Relaxed structures from a DFT study of AlHI2 adsorbed on Al/Ir-terminated IrAl(110)

They can include metastable forms and reference structures, such as a clean host or a free molecule. Learned potentials proposed many of the starting structures, and made any amorphous part.

A slab (Al33HI2Ir32), relaxed in rev-vdW-DF2 with the first 32 atoms held:
68
Lattice="10.4141 0 0 -3.4714 9.8185 0 0 0 22.5" pbc="T T F"
Ir 0.868 1.227 6
Al 3.471 1.227 6
Ir 6.075 1.227 6
Al 8.678 1.227 6
Al 0 3.682 6
Ir 2.603 3.682 6
Al 5.207 3.682 6
Ir 7.81 3.682 6
Ir -0.868 6.136 6
Al 1.736 6.136 6
Ir 4.339 6.136 6
Al 6.943 6.136 6
Al -1.736 8.591 6
Ir 0.868 8.591 6
Al 3.471 8.591 6
Ir 6.075 8.591 6
Al 0 0 8.126
Ir 2.603 0 8.126
Al 5.207 0 8.126
Ir 7.81 0 8.126
Ir -0.868 2.455 8.126
Al 1.736 2.455 8.126
Ir 4.339 2.455 8.126
Al 6.943 2.455 8.126
Al -1.736 4.909 8.126
Ir 0.868 4.909 8.126
Al 3.471 4.909 8.126
Ir 6.075 4.909 8.126
Ir -2.603 7.364 8.126
Al 0 7.364 8.126
Ir 2.603 7.364 8.126
Al 5.207 7.364 8.126
Ir 0.898 1.205 10.217
Ir 6.075 1.236 10.195
Ir 2.574 3.701 10.221
Ir 7.812 3.679 10.191
Ir -0.852 6.113 10.211
Ir 4.309 6.164 10.207
Ir 0.87 8.595 10.21
Ir 6.074 8.594 10.201
Al 3.478 1.236 10.286
Al 8.682 1.225 10.263
Al -0.009 3.662 10.295
Al 5.206 3.701 10.265
Al 1.731 6.132 10.293
Al 6.925 6.127 10.258
Al -1.741 8.58 10.284
Al 3.484 8.614 10.276
Ir 2.561 0.026 12.346
Ir 7.823 0.033 12.287
Ir 9.513 2.418 12.278
Ir 4.355 2.5 12.268
Ir 6.071 4.919 12.283
Ir 7.775 7.314 12.261
Ir 2.59 7.388 12.349
Al 5.231 0.037 12.425
Ir 0.861 4.898 12.379
Al -0.031 7.371 12.371
Al 1.723 2.453 12.461
Al 3.509 4.949 12.501
Al 8.639 4.868 12.495
Al 5.179 7.362 12.546
Al 6.918 9.792 12.515
Al 6.938 2.481 12.568
Al 2.092 7.505 14.707
I -0.234 9.272 14.968
I 0.817 5.087 15.145
H 2.751 7.865 16.106

A slab (Al33HI2Ir32), relaxed in rev-vdW-DF2 with the first 32 atoms held:
68
Lattice="10.4141 0 0 -3.4714 9.8185 0 0 0 22.5" pbc="T T F"
Ir 0.868 1.227 6
Al 3.471 1.227 6
Ir 6.075 1.227 6
Al 8.678 1.227 6
Al 0 3.682 6
Ir 2.603 3.682 6
Al 5.207 3.682 6
Ir 7.81 3.682 6
Ir -0.868 6.136 6
Al 1.736 6.136 6
Ir 4.339 6.136 6
Al 6.943 6.136 6
Al -1.736 8.591 6
Ir 0.868 8.591 6
Al 3.471 8.591 6
Ir 6.075 8.591 6
Al 0 0 8.126
Ir 2.603 0 8.126
Al 5.207 0 8.126
Ir 7.81 0 8.126
Ir -0.868 2.455 8.126
Al 1.736 2.455 8.126
Ir 4.339 2.455 8.126
Al 6.943 2.455 8.126
Al -1.736 4.909 8.126
Ir 0.868 4.909 8.126
Al 3.471 4.909 8.126
Ir 6.075 4.909 8.126
Ir -2.603 7.364 8.126
Al 0 7.364 8.126
Ir 2.603 7.364 8.126
Al 5.207 7.364 8.126
Ir 6.084 1.218 10.206
Ir 0.828 1.252 10.227
Ir 2.598 3.687 10.196
Ir 7.847 3.653 10.227
Ir -0.861 6.133 10.196
Ir 4.338 6.137 10.196
Ir 0.869 8.59 10.196
Ir 6.063 8.596 10.206
Al 3.468 1.23 10.253
Al 8.669 1.214 10.299
Al 0.012 3.699 10.287
Al 5.212 3.682 10.274
Al 1.742 6.145 10.267
Al 6.946 6.134 10.253
Al -1.737 8.596 10.274
Al 3.463 8.579 10.262
Ir 2.63 0.023 12.264
Ir 7.816 0.007 12.343
Ir 4.314 2.442 12.265
Ir 0.895 4.947 12.279
Ir 6.088 4.941 12.264
Ir 7.808 7.336 12.265
Ir 2.61 7.373 12.28
Ir -0.852 2.475 12.444
Al 1.741 2.463 12.505
Al 6.869 2.49 12.521
Al -1.729 4.917 12.504
Al 3.497 4.915 12.511
Al -0.002 7.389 12.511
Al -3.412 9.761 12.52
Al 5.228 0.008 12.552
Al 5.208 7.386 12.552
H -0.674 2.747 14.049
Al 8.569 1.07 14.424
I 6.849 2.384 15.808
I 6.906 9.709 15.813

A slab (Al33HI2Ir32), relaxed in rev-vdW-DF2 with the first 32 atoms held:
68
Lattice="10.4141 0 0 -3.4714 9.8185 0 0 0 22.5" pbc="T T F"
Ir 0.868 1.227 6
Al 3.471 1.227 6
Ir 6.075 1.227 6
Al 8.678 1.227 6
Al 0 3.682 6
Ir 2.603 3.682 6
Al 5.207 3.682 6
Ir 7.81 3.682 6
Ir -0.868 6.136 6
Al 1.736 6.136 6
Ir 4.339 6.136 6
Al 6.943 6.136 6
Al -1.736 8.591 6
Ir 0.868 8.591 6
Al 3.471 8.591 6
Ir 6.075 8.591 6
Al 0 0 8.126
Ir 2.603 0 8.126
Al 5.207 0 8.126
Ir 7.81 0 8.126
Ir -0.868 2.455 8.126
Al 1.736 2.455 8.126
Ir 4.339 2.455 8.126
Al 6.943 2.455 8.126
Al -1.736 4.909 8.126
Ir 0.868 4.909 8.126
Al 3.471 4.909 8.126
Ir 6.075 4.909 8.126
Ir -2.603 7.364 8.126
Al 0 7.364 8.126
Ir 2.603 7.364 8.126
Al 5.207 7.364 8.126
Al 3.468 1.231 10.249
Ir 6.09 1.21 10.21
Ir 0.823 1.263 10.228
Ir 2.582 3.7 10.208
Ir 7.855 3.653 10.235
Ir -0.858 6.124 10.203
Al 6.94 6.137 10.249
Ir 4.319 6.151 10.211
Ir 0.881 8.588 10.206
Ir 6.043 8.608 10.206
Al 8.67 1.226 10.292
Al 0.003 3.699 10.3
Al 5.21 3.682 10.27
Al 1.734 6.144 10.263
Al -1.742 8.597 10.272
Al 3.458 8.584 10.294
Ir 2.602 0.042 12.264
Ir 4.297 2.44 12.261
Ir 0.846 5.004 12.323
Ir 6.074 4.959 12.263
Ir 7.777 7.345 12.263
Ir 2.518 7.364 12.33
Ir 7.822 0.036 12.366
Al 6.843 2.512 12.427
Al -3.427 9.763 12.425
Al 5.205 0.024 12.545
Ir -0.878 2.506 12.49
Al 1.735 2.472 12.479
Al 3.539 4.865 12.46
Al 8.65 4.941 12.538
Al -0.095 7.438 12.464
Al 5.187 7.394 12.517
H -0.446 2.609 14.07
Al 8.54 1.123 14.354
I 2.045 5.92 14.711
I 8.615 1.243 16.829
